Relaxed point defects in FeAl8As9O36 (C2)

Each is one defect in a periodic cell, named by the atoms that it adds and removes. Nearby atoms may have rearranged, and its site needn't be the most stable one. Unless it was free, the lattice is the bulk crystal's, which may come from another functional.

One O vacancy (Al16As18Fe2O71, net moment 10 μB), relaxed in r2SCAN+U:
107
Lattice="8.7817 0 0.0011 17.565 0 11.3007 17.5635 -15.0742 0.0023" pbc="T T T"
Al 17.542 -7.759 0.023
Al 8.795 -2.745 0.01
O 18.984 -13.789 0.575
O 14.477 -11.232 0.571
O 18.849 -8.766 0.6
O 14.555 -6.349 0.631
O 10.082 -3.761 0.623
O 5.737 -1.202 0.573
O 17.08 -11.565 1.278
O 21.412 -9.261 1.337
O 21.509 -14.292 1.384
O 17.082 -6.792 1.419
O 12.637 -4.23 1.445
O 8.268 -1.751 1.357
As 24.334 -11.114 1.848
As 20.032 -13.696 1.897
As 19.94 -8.678 1.872
As 15.606 -6.19 1.934
As 11.135 -3.666 1.929
As 6.796 -1.15 1.874
O 24.585 -14.65 2.399
O 20.2 -12.116 2.413
O 15.694 -9.552 2.42
O 20.159 -7.105 2.404
O 15.796 -4.593 2.401
O 11.339 -2.079 2.419
O 23.814 -12.071 3.122
O 28.172 -14.569 3.176
O 19.352 -9.567 3.17
O 10.53 -4.558 3.217
O 14.962 -2.035 3.16
O 15 -7.01 3.266
Al 23.983 -13.696 3.742
Al 19.571 -11.19 3.768
Al 23.919 -8.66 3.825
Al 19.57 -6.197 3.787
Al 15.193 -3.661 3.765
Al 10.787 -1.127 3.776
O 31.235 -14.29 4.356
O 26.831 -11.808 4.365
O 22.379 -9.236 4.419
O 18.075 -6.859 4.404
O 13.682 -4.279 4.382
O 9.267 -1.74 4.371
O 25.092 -13.741 5.099
O 29.475 -11.256 5.111
O 25.067 -8.766 5.144
O 20.728 -6.236 5.101
O 16.328 -3.698 5.103
O 11.926 -1.165 5.104
As 17.568 -2.717 5.648
As 13.171 -0.182 5.633
As 26.336 -12.767 5.65
As 21.901 -10.246 5.673
As 26.334 -7.812 5.682
As 21.963 -5.255 5.652
O 23.187 -11.208 6.148
O 27.569 -13.759 6.19
O 27.53 -8.844 6.229
O 23.204 -6.23 6.211
O 18.811 -3.692 6.193
O 14.406 -1.182 6.157
O 30.235 -14.296 6.919
O 25.83 -11.805 6.934
O 25.854 -6.815 6.944
O 21.455 -4.294 6.929
O 17.074 -1.739 6.918
O 30.17 -9.357 6.996
Al 28.706 -13.695 7.533
Al 33.088 -11.137 7.484
Al 24.346 -6.163 7.541
Al 19.938 -3.684 7.539
Al 15.546 -1.12 7.485
Al 28.615 -8.825 7.619
O 33.269 -14.538 8.023
O 24.537 -9.529 8.123
O 28.813 -7.151 8.111
O 24.592 -4.519 8.094
O 28.831 -12.096 8.188
O 20.184 -2.065 8.152
O 36.903 -14.67 8.878
O 32.505 -12.07 8.854
O 23.754 -7.071 8.924
O 19.33 -4.644 8.874
O 23.789 -2.039 8.874
O 27.996 -9.715 8.986
As 32.736 -13.651 9.339
As 32.733 -8.654 9.436
As 28.265 -6.229 9.395
As 23.992 -3.622 9.381
As 19.596 -1.152 9.429
As 28.158 -11.32 9.567
O 22.493 -4.192 9.87
O 40.092 -14.244 9.973
O 31.254 -9.225 9.957
O 26.775 -6.742 9.963
O 18.135 -1.747 9.982
O 33.946 -13.697 10.512
O 38.229 -11.287 10.696
O 33.822 -8.781 10.711
O 29.347 -6.355 10.677
O 25.048 -3.717 10.682
O 20.696 -1.181 10.697
Fe 35.277 -12.632 11.202
Al 30.705 -10.253 11.272
Fe 30.734 -5.283 11.292
Al 22.001 -0.189 11.298
